Relaxed structures from a DFT study of GaCl3 adsorbed on bare NiSi(010), in the setting Pnma, whose b is the shortest axis

They can include metastable forms and reference structures, such as a clean host or a free molecule. Learned potentials proposed many of the starting structures, and made any amorphous part.

A slab (Cl3GaNi40Si40), relaxed in r2SCAN+rVV10 with the first 32 atoms held:
84
Lattice="10.1792 0 0 0 11.0949 0 0 0 28" pbc="T T F"
Si 4.181 0.468 5
Si 9.271 0.468 5
Si 1.636 2.305 5
Si 6.726 2.305 5
Ni 5.048 3.819 5
Ni 10.138 3.819 5
Ni 2.503 4.502 5
Ni 7.593 4.502 5
Si 4.181 6.016 5
Si 9.271 6.016 5
Si 1.636 7.853 5
Si 6.726 7.853 5
Ni 5.048 9.367 5
Ni 10.138 9.367 5
Ni 2.503 10.049 5
Ni 7.593 10.049 5
Ni 2.586 1.046 6.674
Ni 7.676 1.046 6.674
Ni 0.041 1.728 6.674
Ni 5.131 1.728 6.674
Si 3.453 3.242 6.674
Si 8.543 3.242 6.674
Si 0.908 5.079 6.674
Si 5.998 5.079 6.674
Ni 2.586 6.593 6.674
Ni 7.676 6.593 6.674
Ni 0.041 7.276 6.674
Ni 5.131 7.276 6.674
Si 3.453 8.79 6.674
Si 8.543 8.79 6.674
Si 0.908 10.627 6.674
Si 5.998 10.627 6.674
Si 4.176 5.837 8.185
Si 9.271 5.838 8.18
Si 1.635 8.038 8.189
Si 6.711 8.033 8.187
Si 4.166 0.57 8.405
Si 9.274 0.572 8.42
Si 1.621 2.213 8.398
Si 6.721 2.205 8.42
Ni 5.028 3.718 8.385
Ni 10.117 3.718 8.365
Ni 2.466 4.394 8.369
Ni 7.559 4.396 8.363
Ni 4.999 9.483 8.395
Ni 10.113 9.486 8.398
Ni 2.481 10.151 8.37
Ni 7.587 10.153 8.359
Ni 2.575 6.61 9.6
Ni 7.671 6.609 9.591
Ni 0.042 7.249 9.6
Ni 5.099 7.264 9.602
Si 0.88 5.154 9.911
Si 5.963 5.175 9.902
Si 8.51 8.694 9.895
Si 3.358 8.714 9.976
Ni 2.553 1.095 10.176
Ni 7.668 1.115 10.245
Ni 0.032 1.666 10.225
Ni 5.095 1.691 10.218
Si 3.434 3.3 10.201
Si 8.634 3.316 10.181
Si 0.978 10.539 10.243
Si 6.129 10.553 10.164
Ni 5.066 8.933 11.443
Si 4.135 11.043 11.426
Ni 7.577 4.948 11.477
Ni 2.454 4.952 11.519
Ni 10.081 8.918 11.489
Si 6.686 2.775 11.573
Ni 4.97 4.177 11.576
Ni 10.086 4.218 11.628
Si 4.268 6.409 11.567
Si 9.36 6.445 11.592
Si 1.686 7.401 11.567
Si 6.818 7.407 11.576
Ni 7.547 9.629 11.627
Si 9.207 0.062 11.68
Si 1.593 2.692 11.731
Ni 2.428 9.631 11.797
Cl 9.394 0.843 13.721
Ga 1.641 1.532 13.834
Cl 2.267 10.44 14.004
Cl 1.759 2.34 15.811

A slab (Cl3GaNi40Si40), relaxed in r2SCAN+rVV10 with the first 32 atoms held:
84
Lattice="10.1792 0 0 0 11.0949 0 0 0 28" pbc="T T F"
Si 4.181 0.468 5
Si 9.271 0.468 5
Si 1.636 2.305 5
Si 6.726 2.305 5
Ni 5.048 3.819 5
Ni 10.138 3.819 5
Ni 2.503 4.502 5
Ni 7.593 4.502 5
Si 4.181 6.016 5
Si 9.271 6.016 5
Si 1.636 7.853 5
Si 6.726 7.853 5
Ni 5.048 9.367 5
Ni 10.138 9.367 5
Ni 2.503 10.049 5
Ni 7.593 10.049 5
Ni 2.586 1.046 6.674
Ni 7.676 1.046 6.674
Ni 0.041 1.728 6.674
Ni 5.131 1.728 6.674
Si 3.453 3.242 6.674
Si 8.543 3.242 6.674
Si 0.908 5.079 6.674
Si 5.998 5.079 6.674
Ni 2.586 6.593 6.674
Ni 7.676 6.593 6.674
Ni 0.041 7.276 6.674
Ni 5.131 7.276 6.674
Si 3.453 8.79 6.674
Si 8.543 8.79 6.674
Si 0.908 10.627 6.674
Si 5.998 10.627 6.674
Si 4.186 5.847 8.198
Si 9.258 5.852 8.199
Si 1.639 8.024 8.192
Si 6.715 8.016 8.202
Si 4.168 0.552 8.385
Si 9.285 0.564 8.424
Si 1.626 2.227 8.394
Si 6.718 2.213 8.4
Ni 5.03 3.728 8.37
Ni 10.121 3.73 8.352
Ni 2.473 4.411 8.36
Ni 7.548 4.393 8.402
Ni 5.007 9.464 8.393
Ni 10.116 9.466 8.37
Ni 2.484 10.14 8.365
Ni 7.593 10.143 8.353
Ni 2.583 6.62 9.614
Ni 7.646 6.602 9.632
Ni 0.044 7.254 9.624
Ni 5.106 7.252 9.644
Si 0.887 5.154 9.914
Si 8.514 8.697 9.911
Si 5.903 5.134 9.999
Si 3.369 8.719 9.989
Ni 2.575 1.117 10.155
Ni 7.676 1.102 10.21
Ni 5.11 1.683 10.161
Si 3.47 3.336 10.195
Si 8.692 3.32 10.176
Si 1.026 10.516 10.209
Si 6.138 10.532 10.158
Ni 0.048 1.646 10.255
Si 4.15 11.062 11.414
Si 6.698 2.794 11.465
Ni 7.602 4.915 11.465
Ni 2.443 4.97 11.521
Ni 10.108 8.912 11.514
Ni 5.065 8.95 11.471
Si 9.263 0.014 11.607
Si 4.26 6.402 11.593
Si 9.358 6.447 11.602
Si 1.72 7.419 11.595
Si 6.832 7.445 11.601
Ni 7.569 9.661 11.646
Si 1.597 2.699 11.705
Ni 10.1 4.233 11.654
Ni 4.928 4.129 11.779
Ni 2.446 9.667 11.809
Ga 2.345 1.98 13.842
Cl 4.495 2.894 13.845
Cl 2.329 10.733 13.937
Cl 1.476 2.537 15.718

A slab (Cl3GaNi40Si40), relaxed in r2SCAN+rVV10 with the first 32 atoms held:
84
Lattice="10.1792 0 0 0 11.0949 0 0 0 28" pbc="T T F"
Si 4.181 0.468 5
Si 9.271 0.468 5
Si 1.636 2.305 5
Si 6.726 2.305 5
Ni 5.048 3.819 5
Ni 10.138 3.819 5
Ni 2.503 4.502 5
Ni 7.593 4.502 5
Si 4.181 6.016 5
Si 9.271 6.016 5
Si 1.636 7.853 5
Si 6.726 7.853 5
Ni 5.048 9.367 5
Ni 10.138 9.367 5
Ni 2.503 10.049 5
Ni 7.593 10.049 5
Ni 2.586 1.046 6.674
Ni 7.676 1.046 6.674
Ni 0.041 1.728 6.674
Ni 5.131 1.728 6.674
Si 3.453 3.242 6.674
Si 8.543 3.242 6.674
Si 0.908 5.079 6.674
Si 5.998 5.079 6.674
Ni 2.586 6.593 6.674
Ni 7.676 6.593 6.674
Ni 0.041 7.276 6.674
Ni 5.131 7.276 6.674
Si 3.453 8.79 6.674
Si 8.543 8.79 6.674
Si 0.908 10.627 6.674
Si 5.998 10.627 6.674
Si 4.17 5.822 8.174
Si 9.271 5.828 8.174
Si 1.634 8.049 8.182
Si 6.71 8.042 8.177
Si 4.155 0.565 8.398
Si 9.271 0.579 8.417
Si 1.636 2.177 8.439
Si 6.726 2.21 8.408
Ni 5.022 3.709 8.387
Ni 10.129 3.707 8.371
Ni 2.466 4.371 8.389
Ni 7.558 4.394 8.367
Ni 4.995 9.487 8.394
Ni 10.107 9.493 8.394
Ni 2.474 10.159 8.385
Ni 7.586 10.158 8.359
Ni 2.572 6.614 9.578
Ni 7.669 6.614 9.577
Ni 0.037 7.255 9.579
Ni 5.094 7.262 9.571
Si 0.865 5.165 9.906
Si 5.954 5.189 9.89
Si 8.508 8.697 9.888
Si 3.369 8.73 9.968
Ni 7.665 1.116 10.228
Ni 0.036 1.668 10.221
Ni 5.1 1.673 10.171
Si 3.448 3.28 10.216
Si 8.661 3.333 10.183
Si 0.958 10.536 10.245
Si 6.093 10.56 10.157
Ni 2.567 1.073 10.289
Ni 5.054 8.908 11.442
Si 6.684 2.804 11.507
Ni 2.461 4.977 11.506
Ni 7.572 4.965 11.463
Si 1.694 7.421 11.53
Ni 10.077 8.911 11.483
Ni 4.97 4.209 11.579
Si 4.268 6.445 11.56
Si 9.34 6.491 11.584
Si 6.807 7.402 11.569
Ni 7.526 9.625 11.607
Si 4.272 11.079 11.647
Si 9.172 0.067 11.688
Si 1.558 2.795 11.742
Ni 10.065 4.28 11.661
Ni 2.454 9.681 11.798
Ga 2.156 0.906 13.083
Cl 4.673 0.884 13.619
Cl 9.335 0.811 13.667
Cl 1.984 10.031 14.135

A slab (Cl3GaNi40Si40), relaxed in rev-vdW-DF2 with the first 32 atoms held:
84
Lattice="10.2708 0 0 0 11.1947 0 0 0 28.252" pbc="T T F"
Si 4.219 0.472 5.045
Si 9.354 0.472 5.045
Si 1.651 2.326 5.045
Si 6.787 2.326 5.045
Ni 5.093 3.853 5.045
Ni 10.229 3.853 5.045
Ni 2.526 4.543 5.045
Ni 7.661 4.543 5.045
Si 4.219 6.07 5.045
Si 9.354 6.07 5.045
Si 1.651 7.924 5.045
Si 6.787 7.924 5.045
Ni 5.093 9.451 5.045
Ni 10.229 9.451 5.045
Ni 2.526 10.139 5.045
Ni 7.661 10.139 5.045
Ni 2.609 1.055 6.734
Ni 7.745 1.055 6.734
Ni 0.041 1.744 6.734
Ni 5.177 1.744 6.734
Si 3.484 3.271 6.734
Si 8.62 3.271 6.734
Si 0.916 5.125 6.734
Si 6.052 5.125 6.734
Ni 2.609 6.652 6.734
Ni 7.745 6.652 6.734
Ni 0.041 7.341 6.734
Ni 5.177 7.341 6.734
Si 3.484 8.869 6.734
Si 8.62 8.869 6.734
Si 0.916 10.723 6.734
Si 6.052 10.723 6.734
Si 4.205 5.903 8.266
Si 9.343 5.91 8.267
Si 1.64 8.088 8.268
Si 6.761 8.094 8.274
Ni 5.071 3.762 8.448
Ni 10.21 3.759 8.433
Ni 2.491 4.429 8.441
Ni 7.629 4.439 8.437
Ni 10.199 9.553 8.427
Ni 2.501 10.229 8.434
Ni 7.644 10.239 8.442
Si 4.183 0.565 8.465
Si 9.347 0.575 8.505
Si 1.623 2.218 8.492
Si 6.766 2.232 8.476
Ni 5.043 9.569 8.471
Ni 2.599 6.671 9.701
Ni 7.739 6.683 9.714
Ni 0.04 7.311 9.718
Ni 5.144 7.327 9.714
Si 0.9 5.185 9.992
Si 6.027 5.224 9.984
Si 8.606 8.793 9.98
Si 3.409 8.809 10.059
Ni 5.14 1.705 10.238
Ni 2.598 1.095 10.29
Ni 7.713 1.105 10.298
Si 3.47 3.316 10.276
Si 8.72 3.337 10.252
Si 1.017 10.606 10.275
Si 6.092 10.664 10.274
Ni 0.037 1.669 10.353
Si 6.739 2.785 11.638
Ni 2.481 4.968 11.617
Ni 7.654 4.958 11.572
Ni 5.072 9.026 11.592
Ni 10.186 9.003 11.606
Si 4.179 0.039 11.741
Si 9.312 0.039 11.698
Ni 5.017 4.208 11.662
Ni 10.195 4.208 11.721
Si 4.31 6.446 11.696
Si 9.461 6.44 11.705
Si 1.731 7.487 11.682
Si 6.89 7.554 11.695
Ni 7.611 9.785 11.694
Si 1.62 2.679 11.853
Ni 2.442 9.739 11.88
Cl 4.632 0.935 13.722
Ga 2.167 1.575 13.94
Cl 1.688 10.48 13.971
Cl 2.052 2.288 15.976

A slab (Cl3GaNi40Si40), relaxed in vdW-DF2 with the first 32 atoms held:
84
Lattice="10.5823 0 0 0 11.5342 0 0 0 29.1088" pbc="T T F"
Si 4.347 0.486 5.198
Si 9.638 0.486 5.198
Si 1.701 2.396 5.198
Si 6.992 2.396 5.198
Ni 5.248 3.97 5.198
Ni 10.54 3.97 5.198
Ni 2.602 4.68 5.198
Ni 7.894 4.68 5.198
Si 4.347 6.254 5.198
Si 9.638 6.254 5.198
Si 1.701 8.164 5.198
Si 6.992 8.164 5.198
Ni 5.248 9.738 5.198
Ni 10.54 9.738 5.198
Ni 2.602 10.447 5.198
Ni 7.894 10.447 5.198
Ni 2.688 1.087 6.938
Ni 7.98 1.087 6.938
Ni 0.043 1.796 6.938
Ni 5.334 1.796 6.938
Si 3.59 3.37 6.938
Si 8.881 3.37 6.938
Si 0.944 5.28 6.938
Si 6.236 5.28 6.938
Ni 2.688 6.854 6.938
Ni 7.98 6.854 6.938
Ni 0.043 7.564 6.938
Ni 5.334 7.564 6.938
Si 3.59 9.138 6.938
Si 8.881 9.138 6.938
Si 0.944 11.048 6.938
Si 6.236 11.048 6.938
Si 6.96 2.403 8.641
Si 4.318 6.203 8.622
Si 9.599 6.201 8.596
Si 1.676 8.225 8.609
Si 6.945 8.224 8.622
Ni 7.905 10.452 8.644
Si 4.298 0.486 8.653
Si 9.639 0.488 8.676
Si 1.676 2.373 8.68
Ni 5.254 3.982 8.66
Ni 10.549 3.966 8.65
Ni 2.608 4.614 8.694
Ni 7.891 4.634 8.66
Ni 5.235 9.802 8.715
Ni 10.547 9.788 8.663
Ni 2.603 10.443 8.664
Si 0.925 5.346 10.328
Si 6.252 5.366 10.347
Ni 2.647 6.886 10.269
Ni 7.955 6.917 10.298
Ni 5.282 7.527 10.321
Ni 10.58 7.526 10.253
Si 8.885 9.094 10.332
Ni 7.973 1.135 10.383
Ni 5.313 1.739 10.39
Si 3.607 3.303 10.442
Si 8.961 3.322 10.393
Si 3.528 9.089 10.418
Si 6.286 11.102 10.431
Ni 2.68 1.133 10.498
Ni 0.052 1.706 10.496
Si 1.04 11.033 10.466
Ni 2.553 4.729 11.839
Ni 7.918 4.738 11.839
Ni 5.237 9.678 11.832
Ni 5.241 4.056 11.874
Ni 10.508 4.086 11.915
Ni 10.491 9.671 11.884
Ni 7.876 10.36 11.923
Si 7.011 2.619 11.956
Si 4.322 6.183 12.028
Si 1.614 8.089 12.027
Si 6.993 8.212 12.042
Si 4.323 0.246 12.052
Si 9.589 0.31 12.071
Si 1.65 2.579 12.143
Si 9.661 6.246 12.07
Ni 2.535 10.249 12.151
Cl 4.719 1.168 14.067
Ga 2.026 1.629 14.387
Cl 1.817 10.796 14.466
Cl 1.891 2.454 16.424

A slab (Cl3GaNi40Si40), relaxed in rev-vdW-DF2 with the first 32 atoms held:
84
Lattice="10.2708 0 0 0 11.1947 0 0 0 28.252" pbc="T T F"
Si 4.219 0.472 5.045
Si 9.354 0.472 5.045
Si 1.651 2.326 5.045
Si 6.787 2.326 5.045
Ni 5.093 3.853 5.045
Ni 10.229 3.853 5.045
Ni 2.526 4.543 5.045
Ni 7.661 4.543 5.045
Si 4.219 6.07 5.045
Si 9.354 6.07 5.045
Si 1.651 7.924 5.045
Si 6.787 7.924 5.045
Ni 5.093 9.451 5.045
Ni 10.229 9.451 5.045
Ni 2.526 10.139 5.045
Ni 7.661 10.139 5.045
Ni 2.609 1.055 6.734
Ni 7.745 1.055 6.734
Ni 0.041 1.744 6.734
Ni 5.177 1.744 6.734
Si 3.484 3.271 6.734
Si 8.62 3.271 6.734
Si 0.916 5.125 6.734
Si 6.052 5.125 6.734
Ni 2.609 6.652 6.734
Ni 7.745 6.652 6.734
Ni 0.041 7.341 6.734
Ni 5.177 7.341 6.734
Si 3.484 8.869 6.734
Si 8.62 8.869 6.734
Si 0.916 10.723 6.734
Si 6.052 10.723 6.734
Si 4.21 5.914 8.27
Si 9.342 5.904 8.272
Si 1.643 8.093 8.267
Si 6.758 8.095 8.271
Ni 10.199 3.76 8.446
Ni 2.489 4.448 8.414
Ni 10.2 9.555 8.437
Ni 2.51 10.227 8.404
Ni 7.643 10.236 8.443
Si 4.209 0.57 8.487
Si 9.353 0.571 8.501
Si 1.613 2.243 8.467
Si 6.752 2.235 8.471
Ni 5.068 3.766 8.451
Ni 7.628 4.428 8.455
Ni 5.044 9.566 8.453
Ni 2.603 6.685 9.697
Ni 7.737 6.681 9.701
Ni 0.045 7.307 9.719
Ni 5.143 7.341 9.73
Si 0.918 5.18 9.994
Si 6.026 5.223 9.984
Si 8.603 8.779 9.977
Si 3.417 8.842 10.061
Ni 2.606 1.092 10.182
Ni 7.711 1.087 10.241
Ni 0.043 1.683 10.346
Ni 5.155 1.71 10.309
Si 3.468 3.311 10.251
Si 8.659 3.297 10.29
Si 1.064 10.605 10.274
Si 6.042 10.688 10.268
Si 9.323 0.012 11.626
Ni 5.022 4.182 11.643
Ni 2.502 4.97 11.606
Ni 7.633 4.95 11.563
Ni 10.186 8.994 11.593
Ni 5.064 9.072 11.612
Ni 10.212 4.16 11.689
Si 4.335 6.426 11.702
Si 9.459 6.394 11.68
Si 1.739 7.484 11.68
Si 6.864 7.558 11.676
Ni 7.593 9.794 11.658
Si 6.735 2.703 11.801
Si 4.166 0.122 11.854
Si 1.674 2.665 11.867
Ni 2.443 9.721 11.884
Ga 2.978 1.418 13.602
Cl 7.163 1.983 13.724
Cl 1.692 10.592 13.904
Cl 3.551 2.271 15.512

A slab (Cl3GaNi40Si40), relaxed in vdW-DF2 with the first 32 atoms held:
84
Lattice="10.5823 0 0 0 11.5342 0 0 0 29.1088" pbc="T T F"
Si 4.347 0.486 5.198
Si 9.638 0.486 5.198
Si 1.701 2.396 5.198
Si 6.992 2.396 5.198
Ni 5.248 3.97 5.198
Ni 10.54 3.97 5.198
Ni 2.602 4.68 5.198
Ni 7.894 4.68 5.198
Si 4.347 6.254 5.198
Si 9.638 6.254 5.198
Si 1.701 8.164 5.198
Si 6.992 8.164 5.198
Ni 5.248 9.738 5.198
Ni 10.54 9.738 5.198
Ni 2.602 10.447 5.198
Ni 7.894 10.447 5.198
Ni 2.688 1.087 6.938
Ni 7.98 1.087 6.938
Ni 0.043 1.796 6.938
Ni 5.334 1.796 6.938
Si 3.59 3.37 6.938
Si 8.881 3.37 6.938
Si 0.944 5.28 6.938
Si 6.236 5.28 6.938
Ni 2.688 6.854 6.938
Ni 7.98 6.854 6.938
Ni 0.043 7.564 6.938
Ni 5.334 7.564 6.938
Si 3.59 9.138 6.938
Si 8.881 9.138 6.938
Si 0.944 11.048 6.938
Si 6.236 11.048 6.938
Si 4.322 6.204 8.611
Si 9.595 6.195 8.606
Si 1.672 8.241 8.595
Si 6.948 8.229 8.611
Ni 2.605 10.451 8.638
Ni 7.904 10.452 8.65
Si 4.33 0.495 8.676
Si 9.634 0.492 8.678
Si 1.666 2.392 8.651
Si 6.953 2.393 8.653
Ni 5.253 3.977 8.671
Ni 10.543 3.966 8.653
Ni 2.603 4.625 8.664
Ni 7.896 4.614 8.701
Ni 5.236 9.803 8.694
Ni 10.542 9.794 8.676
Ni 2.655 6.91 10.226
Si 0.948 5.341 10.322
Si 6.223 5.389 10.327
Ni 7.947 6.917 10.289
Ni 0.004 7.514 10.266
Ni 5.274 7.557 10.303
Si 8.882 9.074 10.329
Ni 2.692 1.121 10.37
Ni 7.961 1.13 10.397
Si 3.584 3.294 10.428
Si 8.944 3.278 10.445
Si 3.535 9.125 10.404
Si 6.254 11.107 10.426
Ni 0.07 1.709 10.494
Ni 5.32 1.74 10.486
Si 1.088 11.02 10.474
Ni 5.205 4.088 11.847
Ni 7.877 4.736 11.781
Ni 2.58 4.766 11.826
Ni 10.542 4.064 11.906
Ni 10.511 9.625 11.869
Ni 5.208 9.723 11.873
Ni 7.861 10.345 11.893
Si 9.626 0.232 11.968
Si 4.339 6.231 12.045
Si 9.633 6.203 12.023
Si 1.662 8.067 12.018
Si 6.95 8.219 12.027
Si 6.95 2.606 12.091
Si 4.31 0.329 12.16
Si 1.726 2.592 12.158
Ni 2.551 10.221 12.168
Ga 3.085 1.518 14.024
Cl 7.277 1.848 14.061
Cl 1.888 10.953 14.406
Cl 3.628 2.532 15.915
